Relaxed structures from a DFT study of the reaction Al* + NbF5(g) → [1 Nb in Al's place, with 2 F adsorbed]* + AlF3(g) at a top Al atom (originally bonded to 3 O) on bare amorphous Al2O3

They can include metastable forms and reference structures, such as a clean host or a free molecule. Learned potentials proposed many of the starting structures, and made any amorphous part.

A slab (Al35F2H6NbO57), relaxed in r2SCAN+rVV10 with the first 52 atoms held:
101
Lattice="10.3634 0 0 -0.0736 10.699 0 0 0 30" pbc="T T F"
H 0.559 4.656 6
H 9.607 0.713 6.199
H 5.632 10.403 6.731
O 0.467 5.129 6.829
O 9.748 10.666 6.761
H 9.216 6.821 7.071
O 5.081 10.394 7.52
H 5.85 3.325 7.611
H 1.074 0.032 7.696
O 8.667 6.339 7.703
O 9.895 2.857 7.856
O 7.309 9.059 7.923
O 7.394 1.112 8.008
O 5.21 2.731 8.013
O 2.407 3.369 8.13
Al 9.449 4.684 8.081
Al 1.776 5.05 8.104
O 2.843 6.349 8.106
Al 8.641 10.293 8.097
O 1.708 0.529 8.281
Al 1.059 2.227 8.485
Al 5.694 1.061 8.626
O 7.882 4.029 8.639
O 9.609 8.793 8.656
Al 8.473 2.212 8.85
Al 5.698 9.097 8.78
Al 8.071 7.672 8.858
O 3.776 9.044 9.201
Al 3.864 3.176 9.336
O 0.419 4.942 9.326
O 9.387 0.712 9.424
Al 3.141 7.388 9.432
O 4.031 1.361 9.509
O 6.329 7.542 9.528
Al 2.936 10.63 9.5
O 5.972 10.427 9.972
Al 6.879 4.149 10.114
O 0.801 2.328 10.245
O 5.134 4.168 10.174
Al 10.305 8.272 10.16
O 1.593 7.613 10.329
O 9.011 7.104 10.36
O 7.605 2.534 10.503
O 2.728 4.054 10.619
Al 0.226 0.58 10.739
O 4.096 6.629 10.674
Al 0.954 4.024 10.781
O 1.936 10.629 10.955
O 7.274 5.504 11.122
Al 5.875 6.843 11.183
O 9.971 9.604 11.252
Al 4.009 4.947 11.604
Al 5.843 10.151 11.695
Al 8.932 6.032 11.754
Al 8.106 1.875 12.017
O 10.125 4.629 11.968
Al 1.844 7.183 12.052
O 6.249 8.424 12.149
O 9.776 1.347 12.169
O 7.218 0.412 12.479
O 0.123 7.329 12.506
O 2.454 5.616 12.592
O 5.198 5.973 12.642
O 4.346 10.505 12.626
Al 2.445 10.373 12.699
O 4.577 3.491 12.816
Al 10.055 8.992 12.897
O 2.551 8.484 13.006
O 2.215 1.425 13.331
O 7.606 2.874 13.399
O 8.523 5.863 13.481
O 0.761 10.2 13.582
Al 0.371 1.275 13.708
O 8.518 9.031 13.746
Al 3.434 2.567 13.834
Al 9.84 4.599 13.812
Al 6.869 8.388 13.817
Al 5.942 3.136 14.071
Al 7.854 10.654 14.089
O 10.321 2.949 14.199
Al 2.441 5.287 14.319
Al 5.124 6.046 14.352
Al 4.755 10.685 14.419
O 4.874 1.734 14.567
O 6.339 9.921 14.631
O 0.742 5.557 14.732
O 9.143 0.927 14.804
O 6.44 7.102 14.849
Al 2.74 8.302 14.792
O 2.888 3.787 14.899
O 6.091 4.684 14.944
O 3.506 6.625 14.91
Al 8.648 2.663 14.99
Al 7.657 5.712 15.048
O 3.538 9.752 15.163
O 8.81 4.399 15.456
O 1.21 8.019 15.731
F 7.13 2.309 15.765
O 8.744 6.959 16.057
Nb 0.124 6.617 16.186
F 0.582 6.006 17.88

A slab (Al35F2H6NbO57), relaxed in r2SCAN+rVV10 with the first 52 atoms held:
101
Lattice="10.3634 0 0 -0.0736 10.699 0 0 0 30" pbc="T T F"
H 0.559 4.656 6
H 9.607 0.713 6.199
H 5.632 10.403 6.731
O 0.467 5.129 6.829
O 9.748 10.666 6.761
H 9.216 6.821 7.071
O 5.081 10.394 7.52
H 5.85 3.325 7.611
H 1.074 0.032 7.696
O 8.667 6.339 7.703
O 9.895 2.857 7.856
O 7.309 9.059 7.923
O 7.394 1.112 8.008
O 5.21 2.731 8.013
O 2.407 3.369 8.13
Al 9.449 4.684 8.081
Al 1.776 5.05 8.104
O 2.843 6.349 8.106
Al 8.641 10.293 8.097
O 1.708 0.529 8.281
Al 1.059 2.227 8.485
Al 5.694 1.061 8.626
O 7.882 4.029 8.639
O 9.609 8.793 8.656
Al 8.473 2.212 8.85
Al 5.698 9.097 8.78
Al 8.071 7.672 8.858
O 3.776 9.044 9.201
Al 3.864 3.176 9.336
O 0.419 4.942 9.326
O 9.387 0.712 9.424
Al 3.141 7.388 9.432
O 4.031 1.361 9.509
O 6.329 7.542 9.528
Al 2.936 10.63 9.5
O 5.972 10.427 9.972
Al 6.879 4.149 10.114
O 0.801 2.328 10.245
O 5.134 4.168 10.174
Al 10.305 8.272 10.16
O 1.593 7.613 10.329
O 9.011 7.104 10.36
O 7.605 2.534 10.503
O 2.728 4.054 10.619
Al 0.226 0.58 10.739
O 4.096 6.629 10.674
Al 0.954 4.024 10.781
O 1.936 10.629 10.955
O 7.274 5.504 11.122
Al 5.875 6.843 11.183
O 9.971 9.604 11.252
Al 4.009 4.947 11.604
Al 5.906 10.138 11.693
Al 8.955 6.037 11.782
O 9.993 4.498 11.912
Al 8.137 1.847 11.973
Al 1.828 7.167 12.057
O 9.81 1.366 12.19
O 6.306 8.418 12.176
O 7.257 0.428 12.515
O 0.096 7.311 12.511
O 2.388 5.597 12.633
O 4.408 10.52 12.586
O 4.604 3.467 12.674
O 5.18 5.967 12.652
Al 2.511 10.373 12.688
Al 10.089 9 12.912
O 2.55 8.499 12.954
O 7.692 3.057 13.17
O 2.331 1.431 13.326
O 8.488 5.756 13.498
Al 9.246 4.098 13.595
O 0.789 10.245 13.558
Al 0.492 1.306 13.655
Al 3.55 2.587 13.811
Al 6.017 3.277 13.787
O 8.571 9.074 13.8
Al 6.919 8.396 13.864
Al 7.983 0.008 14.146
O 0.16 2.955 14.241
Al 4.907 0.039 14.363
Al 2.382 5.285 14.389
Al 5.117 6.056 14.372
O 5.103 1.801 14.469
Al 2.762 8.348 14.745
O 6.388 9.944 14.66
O 9.092 1.044 14.929
O 3.09 3.842 14.859
O 6.093 4.657 14.894
O 3.499 6.672 14.896
O 6.47 7.083 14.861
O 3.556 9.832 15.047
Al 7.691 5.643 15.106
O 0.82 5.479 15.162
O 8.623 4.103 15.403
O 1.183 8.177 15.577
Al 9.5 2.623 15.704
O 8.771 6.755 16.11
Nb 0.215 6.77 16.282
F 10.122 2.407 17.211
F 0.728 6.46 18.044

A slab (Al35F2H6NbO57), relaxed in r2SCAN+rVV10 with the first 52 atoms held:
101
Lattice="10.3634 0 0 -0.0736 10.699 0 0 0 30" pbc="T T F"
H 0.559 4.656 6
H 9.607 0.713 6.199
H 5.632 10.403 6.731
O 0.467 5.129 6.829
O 9.748 10.666 6.761
H 9.216 6.821 7.071
O 5.081 10.394 7.52
H 5.85 3.325 7.611
H 1.074 0.032 7.696
O 8.667 6.339 7.703
O 9.895 2.857 7.856
O 7.309 9.059 7.923
O 7.394 1.112 8.008
O 5.21 2.731 8.013
O 2.407 3.369 8.13
Al 9.449 4.684 8.081
Al 1.776 5.05 8.104
O 2.843 6.349 8.106
Al 8.641 10.293 8.097
O 1.708 0.529 8.281
Al 1.059 2.227 8.485
Al 5.694 1.061 8.626
O 7.882 4.029 8.639
O 9.609 8.793 8.656
Al 8.473 2.212 8.85
Al 5.698 9.097 8.78
Al 8.071 7.672 8.858
O 3.776 9.044 9.201
Al 3.864 3.176 9.336
O 0.419 4.942 9.326
O 9.387 0.712 9.424
Al 3.141 7.388 9.432
O 4.031 1.361 9.509
O 6.329 7.542 9.528
Al 2.936 10.63 9.5
O 5.972 10.427 9.972
Al 6.879 4.149 10.114
O 0.801 2.328 10.245
O 5.134 4.168 10.174
Al 10.305 8.272 10.16
O 1.593 7.613 10.329
O 9.011 7.104 10.36
O 7.605 2.534 10.503
O 2.728 4.054 10.619
Al 0.226 0.58 10.739
O 4.096 6.629 10.674
Al 0.954 4.024 10.781
O 1.936 10.629 10.955
O 7.274 5.504 11.122
Al 5.875 6.843 11.183
O 9.971 9.604 11.252
Al 4.009 4.947 11.604
Al 5.895 10.146 11.693
Al 8.937 6.022 11.771
Al 8.12 1.905 12.026
O 10.094 4.564 11.979
Al 1.834 7.183 12.048
O 9.805 1.375 12.194
O 6.283 8.416 12.173
O 7.267 0.41 12.475
O 0.11 7.324 12.51
O 2.43 5.616 12.589
O 4.391 10.514 12.601
O 4.524 3.485 12.725
O 5.191 5.958 12.652
Al 2.491 10.37 12.687
Al 10.064 8.998 12.903
O 2.557 8.495 12.973
O 2.293 1.408 13.34
O 7.576 2.979 13.266
O 8.514 5.803 13.501
O 0.775 10.214 13.577
Al 0.446 1.276 13.678
Al 5.954 3.247 13.812
Al 9.699 4.42 13.798
O 8.548 9.065 13.79
Al 3.48 2.579 13.854
Al 6.898 8.399 13.856
Al 7.956 0.009 14.101
O 0.197 2.922 14.318
Al 2.393 5.286 14.315
Al 4.871 0.029 14.381
Al 5.104 6.05 14.368
O 5.012 1.793 14.516
O 6.367 9.951 14.646
O 0.673 5.483 14.743
Al 2.747 8.331 14.761
O 9.092 1.013 14.887
O 2.979 3.833 14.896
O 6.067 4.649 14.918
O 3.475 6.643 14.897
O 6.449 7.08 14.851
Al 7.645 5.629 15.055
O 3.551 9.796 15.096
O 8.739 4.228 15.444
O 1.181 8.054 15.629
Al 9.396 2.6 15.664
Nb 0.148 6.627 16.146
O 8.737 6.829 16.072
F 9.84 2.347 17.231
F 0.704 6.048 17.817

A slab (Al35F2H6NbO57), relaxed in r2SCAN+rVV10 with the first 52 atoms held:
101
Lattice="10.3634 0 0 -0.0736 10.699 0 0 0 30" pbc="T T F"
H 0.559 4.656 6
H 9.607 0.713 6.199
H 5.632 10.403 6.731
O 0.467 5.129 6.829
O 9.748 10.666 6.761
H 9.216 6.821 7.071
O 5.081 10.394 7.52
H 5.85 3.325 7.611
H 1.074 0.032 7.696
O 8.667 6.339 7.703
O 9.895 2.857 7.856
O 7.309 9.059 7.923
O 7.394 1.112 8.008
O 5.21 2.731 8.013
O 2.407 3.369 8.13
Al 9.449 4.684 8.081
Al 1.776 5.05 8.104
O 2.843 6.349 8.106
Al 8.641 10.293 8.097
O 1.708 0.529 8.281
Al 1.059 2.227 8.485
Al 5.694 1.061 8.626
O 7.882 4.029 8.639
O 9.609 8.793 8.656
Al 8.473 2.212 8.85
Al 5.698 9.097 8.78
Al 8.071 7.672 8.858
O 3.776 9.044 9.201
Al 3.864 3.176 9.336
O 0.419 4.942 9.326
O 9.387 0.712 9.424
Al 3.141 7.388 9.432
O 4.031 1.361 9.509
O 6.329 7.542 9.528
Al 2.936 10.63 9.5
O 5.972 10.427 9.972
Al 6.879 4.149 10.114
O 0.801 2.328 10.245
O 5.134 4.168 10.174
Al 10.305 8.272 10.16
O 1.593 7.613 10.329
O 9.011 7.104 10.36
O 7.605 2.534 10.503
O 2.728 4.054 10.619
Al 0.226 0.58 10.739
O 4.096 6.629 10.674
Al 0.954 4.024 10.781
O 1.936 10.629 10.955
O 7.274 5.504 11.122
Al 5.875 6.843 11.183
O 9.971 9.604 11.252
Al 4.009 4.947 11.604
Al 5.87 10.112 11.679
Al 8.95 6.03 11.765
Al 8.106 1.823 11.985
O 10.158 4.648 11.983
Al 1.85 7.167 12.054
O 9.781 1.353 12.181
O 6.267 8.397 12.164
O 7.265 0.351 12.438
O 0.124 7.327 12.48
O 2.474 5.625 12.636
O 5.214 5.94 12.646
O 4.391 10.538 12.578
O 4.555 3.453 12.694
Al 2.497 10.365 12.693
Al 10.096 8.984 12.91
O 2.565 8.507 12.951
O 2.289 1.445 13.307
O 7.563 2.754 13.433
O 8.534 5.831 13.489
Al 0.492 1.314 13.634
O 0.772 10.25 13.562
Al 3.465 2.607 13.836
Al 5.898 3.24 13.849
Al 6.902 8.354 13.835
O 8.553 9.016 13.763
Al 9.962 4.727 13.883
O 0.053 2.974 14.122
Al 7.874 10.624 14.062
Al 4.875 0.038 14.357
Al 2.395 5.371 14.413
Al 5.125 6.044 14.366
O 4.988 1.798 14.53
O 6.352 9.916 14.608
Al 2.769 8.349 14.75
Al 8.801 2.673 14.8
O 0.739 5.66 14.837
O 9.024 0.962 14.895
O 3.008 3.872 14.868
O 6.096 4.641 14.898
O 3.548 6.695 14.912
O 6.466 7.07 14.863
O 3.517 9.857 15.038
Al 7.701 5.679 15.075
O 8.708 4.243 15.434
O 1.235 8.128 15.577
O 8.81 6.765 16.057
Nb 0.199 6.897 16.5
F 1.031 5.523 17.464
F 0.015 7.915 18.059
